Relaxed crystal structures

CaMgTi2O6 (R3), relaxed in HSE06:
{"group": "R3", "cell": {"a": 5.168, "c": 14.306}, "sites": [["Ca", "3a", 0, 0, 0], ["Mg", "3a", 0, 0, 0.2766], ["Ti", "3a", 0, 0, 0.4867], ["Ti", "3a", 0, 0, 0.7822], ["O", "9b", 0.0152, 0.4175, 0.0539], ["O", "9b", 0.0258, 0.6819, 0.5417]]}
